Relaxed surfaces of HfZrN2 (P4/mmm)

Miller indices refer to the conventional cell with roughly a = 3.2 Å, c = 4.5 Å. A slab's termination, or an adsorbate's site, needn't be the most stable one. Unless it was free, the lattice is the bulk crystal's, which may come from another functional.

A (001) slab (2 Hf, 4 N and 2 Zr atoms), relaxed in RPBE with the first 4 atoms held:
8
Lattice="3.2502 0 0 0 3.2502 0 0 0 21.8946" pbc="T T F"
N 1.625 1.625 6.169
Hf 0 0 6.377
N 0 0 8.548
Zr 1.625 1.625 8.548
Hf 0 0 10.831
N 1.625 1.625 10.869
Zr 1.625 1.625 13.047
N 0 0 13.186

A (001) slab with H added as an adsorbate (1 H, 8 Hf, 16 N and 8 Zr atoms), relaxed in RPBE with the first 16 atoms held:
33
Lattice="6.5003 0 0 0 6.5003 0 0 0 21.8946" pbc="T T F"
N 0 0 6.208
N 3.25 0 6.208
N 0 3.25 6.208
N 3.25 3.25 6.208
Zr 1.625 1.625 6.355
Zr 4.875 1.625 6.355
Zr 1.625 4.875 6.355
Zr 4.875 4.875 6.355
Hf 0 0 8.548
Hf 3.25 0 8.548
N 1.625 1.625 8.548
N 4.875 1.625 8.548
Hf 0 3.25 8.548
Hf 3.25 3.25 8.548
N 1.625 4.875 8.548
N 4.875 4.875 8.548
Zr 1.597 1.597 10.834
Zr 4.903 1.597 10.834
Zr 1.597 4.903 10.834
Zr 4.903 4.903 10.834
N 0 0 10.862
N 3.25 0 10.882
N 0 3.25 10.882
N 3.25 3.25 10.893
Hf 3.25 0 13.04
Hf 0 3.25 13.04
Hf 3.25 3.25 13.013
N 1.637 1.637 13.181
N 4.864 1.637 13.181
N 1.637 4.864 13.181
N 4.864 4.864 13.181
Hf 0 0 13.281
H 0 0 15.184

A (001) slab with H added as an adsorbate (1 H, 8 Hf, 16 N and 8 Zr atoms), relaxed in RPBE with the first 16 atoms held:
33
Lattice="6.5003 0 0 0 6.5003 0 0 0 21.8946" pbc="T T F"
N 1.625 1.625 6.169
N 4.875 1.625 6.169
N 1.625 4.875 6.169
N 4.875 4.875 6.169
Hf 0 0 6.377
Hf 3.25 0 6.377
Hf 0 3.25 6.377
Hf 3.25 3.25 6.377
N 0 0 8.548
N 3.25 0 8.548
Zr 1.625 1.625 8.548
Zr 4.875 1.625 8.548
N 0 3.25 8.548
N 3.25 3.25 8.548
Zr 1.625 4.875 8.548
Zr 4.875 4.875 8.548
Hf 0.02 0.02 10.824
Hf 3.23 0.02 10.824
Hf 0.02 3.23 10.824
Hf 3.23 3.23 10.824
N 1.625 1.625 10.874
N 4.875 1.625 10.883
N 1.625 4.875 10.883
N 4.875 4.875 10.889
Zr 4.875 4.875 13.034
Zr 4.875 1.625 13.064
N 3.256 3.256 13.135
N 6.494 3.256 13.135
Zr 1.625 4.875 13.064
N 3.256 6.494 13.135
N 6.494 6.494 13.135
Zr 1.625 1.625 13.283
H 1.625 1.625 15.223
